Relaxed structures: Cr(110) on SiO2(0001) (quartz structure)

The metal film is strained to fit the substrate, and the learned potential PET-MAD placed it. DFT then relaxed the substrate's upper half and the film's two nearest planes, with the rest of the film rigid.

The substrate's slab alone (54 O and 27 Si atoms), relaxed in r2SCAN+rVV10:
81
Lattice="-2.4364 4.2199 0 -9.7456 -8.4399 0 0 0 33.3442" pbc="T T F"
O -9.951 -4.5 5.5
O -7.515 -0.28 5.5
O -2.642 -0.28 5.5
O -7.899 -6.153 5.584
O -5.462 -1.933 5.584
O -3.026 2.287 5.584
O -9.962 -7.763 5.731
O -7.525 -3.543 5.731
O -5.089 0.677 5.731
Si -8.489 -4.767 6.124
Si -6.052 -0.547 6.124
Si -1.179 -0.547 6.124
Si -10.864 -3.343 6.151
Si -5.991 -3.343 6.151
Si -3.554 0.877 6.151
O -8.633 -4.883 7.738
O -6.196 -0.663 7.738
O -1.324 -0.663 7.738
O -10.732 -3.395 7.778
O -5.859 -3.395 7.778
O -3.423 0.825 7.778
Si -9.812 -4.351 8.711
Si -7.375 -0.131 8.711
Si -2.503 -0.131 8.711
O -10.775 -5.514 9.27
O -8.338 -1.294 9.27
O -3.466 -1.294 9.27
O -9.106 -3.663 9.984
O -4.233 -3.663 9.984
O -1.797 0.557 9.984
Si -8.447 -2.298 10.525
Si -3.575 -2.298 10.525
Si -1.138 1.922 10.525
O -9.405 -6.737 11.128
O -6.968 -2.517 11.128
O -4.532 1.703 11.128
O -6.96 -5.953 11.707
O -4.524 -1.733 11.707
O -2.087 2.487 11.707
Si -8.44 -6.179 12.306
Si -6.004 -1.959 12.306
Si -3.567 2.261 12.306
O -8.932 -4.77 12.927
O -6.495 -0.551 12.927
O -1.623 -0.55 12.927
O -8.433 -7.302 13.474
O -5.997 -3.083 13.473
O -3.561 1.138 13.474
Si -9.93 -4.238 14.089
Si -5.057 -4.238 14.089
Si -2.621 -0.018 14.089
O -10.777 -5.5 14.622
O -8.341 -1.28 14.622
O -3.468 -1.28 14.622
O -9.14 -3.632 15.357
O -4.267 -3.632 15.357
O -1.831 0.588 15.357
Si -8.599 -2.217 15.905
Si -3.727 -2.217 15.905
Si -1.29 2.003 15.905
O -9.749 -6.758 16.838
O -7.313 -2.538 16.838
O -4.877 1.682 16.838
O -7.207 -5.668 16.873
O -4.77 -1.448 16.873
O -2.334 2.772 16.873
Si -9.64 -6.838 18.464
Si -7.186 -5.491 18.487
Si -7.203 -2.618 18.464
Si -4.75 -1.271 18.486
Si -4.767 1.602 18.464
Si -2.313 2.949 18.487
O -11.482 -4.046 18.89
O -6.609 -4.046 18.89
O -4.173 0.174 18.89
O -8.683 -5.673 19.025
O -6.246 -1.453 19.025
O -3.81 2.767 19.025
O -8.663 -2.405 19.113
O -3.79 -2.405 19.113
O -1.353 1.815 19.113

The strained film alone (40 Cr atoms), relaxed in r2SCAN+rVV10:
40
Lattice="-2.4364 4.2199 0 -9.7456 -8.4399 0 0 0 33.3442" pbc="T T F"
Cr -9.564 -6.837 21.3
Cr -10.782 -4.727 21.3
Cr -8.102 -4.305 21.3
Cr -5.422 -3.883 21.3
Cr -9.32 -2.195 21.3
Cr -6.64 -1.773 21.3
Cr -3.96 -1.351 21.3
Cr -1.28 -0.929 21.3
Cr -5.178 0.759 21.3
Cr -2.498 1.181 21.3
Cr -8.833 -5.571 23.385
Cr -6.153 -5.149 23.385
Cr -10.051 -3.461 23.385
Cr -7.371 -3.039 23.385
Cr -4.691 -2.617 23.385
Cr -5.909 -0.507 23.385
Cr -3.229 -0.085 23.385
Cr -0.549 0.337 23.385
Cr -4.448 2.025 23.385
Cr -1.768 2.447 23.385
Cr -9.564 -6.837 25.473
Cr -10.782 -4.727 25.473
Cr -8.102 -4.305 25.473
Cr -5.422 -3.883 25.473
Cr -9.32 -2.195 25.473
Cr -6.64 -1.773 25.473
Cr -3.96 -1.351 25.473
Cr -1.28 -0.929 25.473
Cr -5.178 0.759 25.473
Cr -2.498 1.181 25.473
Cr -8.833 -5.571 27.556
Cr -6.153 -5.149 27.556
Cr -10.051 -3.461 27.556
Cr -7.371 -3.039 27.556
Cr -4.691 -2.617 27.556
Cr -5.909 -0.507 27.556
Cr -3.229 -0.085 27.556
Cr -0.549 0.336 27.556
Cr -4.447 2.025 27.556
Cr -1.767 2.447 27.556
